Relaxed point defects in InScIrO6 (P321)

Each is one defect in a periodic cell, named by the atoms that it adds and removes. Nearby atoms may have rearranged, and its site needn't be the most stable one. Unless it was free, the lattice is the bulk crystal's, which may come from another functional.

One O vacancy (In12Ir12O71Sc12, net moment 0.2 μB), relaxed in r2SCAN:
107
Lattice="4.3998 -7.6208 0 -8.7997 0 0 13.1995 -7.6208 -19.2587" pbc="T T T"
In 7.686 -7.643 -19.256
Ir 4.434 -7.649 -19.243
O 13.096 -9.245 -18.185
O 10.28 -14.613 -18.146
O 16.349 -14.371 -18.127
O 11.805 -12.117 -18
O 13.502 -14.359 -17.947
O 8.77 -11.829 -17.887
O 14.532 -11.743 -17.945
O 10.234 -9.498 -17.863
O 7.46 -9.374 -17.895
Sc 10.32 -12.932 -17.018
Ir 13.316 -12.754 -16.879
Ir 8.794 -10.222 -16.819
Sc 5.687 -9.911 -16.849
Sc 10.652 -7.704 -16.836
O 11.917 -13.565 -15.829
O 14.744 -13.51 -15.788
O 13.22 -11.15 -15.772
O 7.307 -10.808 -15.752
O 9.994 -11.31 -15.717
O 9.044 -8.638 -15.747
O 11.908 -8.594 -15.482
O 5.841 -8.342 -15.472
In 11.523 -10.489 -14.508
Ir 4.457 -7.727 -14.353
In 7.69 -7.603 -14.448
In 7.027 -12.353 -14.341
O 5.847 -6.674 -13.589
O 3.146 -6.657 -13.443
O 4.111 -9.253 -13.321
O 11.678 -12.051 -13.081
O 8.675 -11.717 -13.099
O 5.574 -11.634 -13.078
O 10.123 -9.36 -13.132
O 7.356 -9.265 -13.082
O 9.033 -6.609 -13.139
Sc 1.793 -7.593 -12.078
Sc 5.637 -5.316 -12.051
Ir 8.753 -10.104 -12.028
Sc 5.659 -9.851 -11.964
Ir -0.057 -5.056 -12.014
O 10.019 -11.103 -10.971
O 9.005 -8.517 -10.97
O 7.387 -5.905 -10.979
O 1.38 -5.82 -10.992
O 4.318 -11.089 -10.926
O 7.273 -10.71 -10.929
O 3.051 -8.482 -10.714
O 5.805 -8.235 -10.738
O 4.242 -5.997 -10.707
In 2.724 -10.401 -9.622
Ir 4.366 -7.586 -9.631
In 7.62 -7.61 -9.618
In 2.755 -4.776 -9.627
O 4.27 -9.183 -8.579
O 5.805 -6.908 -8.561
O 3.056 -6.699 -8.556
O 1.377 -9.37 -8.285
O 7.416 -9.317 -8.283
O 0.204 -6.652 -8.313
O -1.503 -4.462 -8.312
O 1.245 -4.078 -8.309
O 4.352 -4.118 -8.287
Ir 8.781 -10.148 -7.203
Sc 5.681 -9.862 -7.226
Sc 1.78 -7.604 -7.213
Sc 5.689 -5.35 -7.221
Ir -0.017 -5.068 -7.241
O -1.377 -5.899 -6.16
O 1.386 -5.832 -6.163
O -0.051 -3.471 -6.164
O 0.209 -8.562 -6.134
O -3.151 -3.51 -6.137
O 2.9 -3.133 -6.138
O 3.08 -8.511 -5.889
O 5.831 -8.307 -5.889
O 4.278 -6.033 -5.886
In -1.157 -7.613 -4.813
Ir 4.397 -7.623 -4.815
In 2.779 -4.809 -4.821
In -1.624 -2.817 -4.815
O -2.964 -6.939 -3.741
O 3.091 -6.725 -3.739
O -0.113 -1.59 -3.743
O 0.236 -6.68 -3.498
O -1.469 -4.491 -3.496
O -4.424 -4.149 -3.475
O 1.275 -4.103 -3.498
O -2.985 -1.788 -3.468
O -5.747 -1.716 -3.469
Sc 1.808 -7.636 -2.411
Sc -3.08 -5.376 -2.412
Ir 0.016 -5.095 -2.428
Ir -4.389 -2.557 -2.395
Sc 1.319 -2.265 -2.418
O -1.344 -5.931 -1.352
O 1.422 -5.862 -1.351
O -0.014 -3.494 -1.356
O -3.125 -3.543 -1.319
O -5.867 -3.162 -1.323
O -4.152 -0.978 -1.312
O -1.303 -0.89 -1.057
O -7.339 -0.718 -1.058
O -4.467 -6.051 -1.041
In -5.985 -4.849 -0.018
In -1.595 -2.818 -0.038
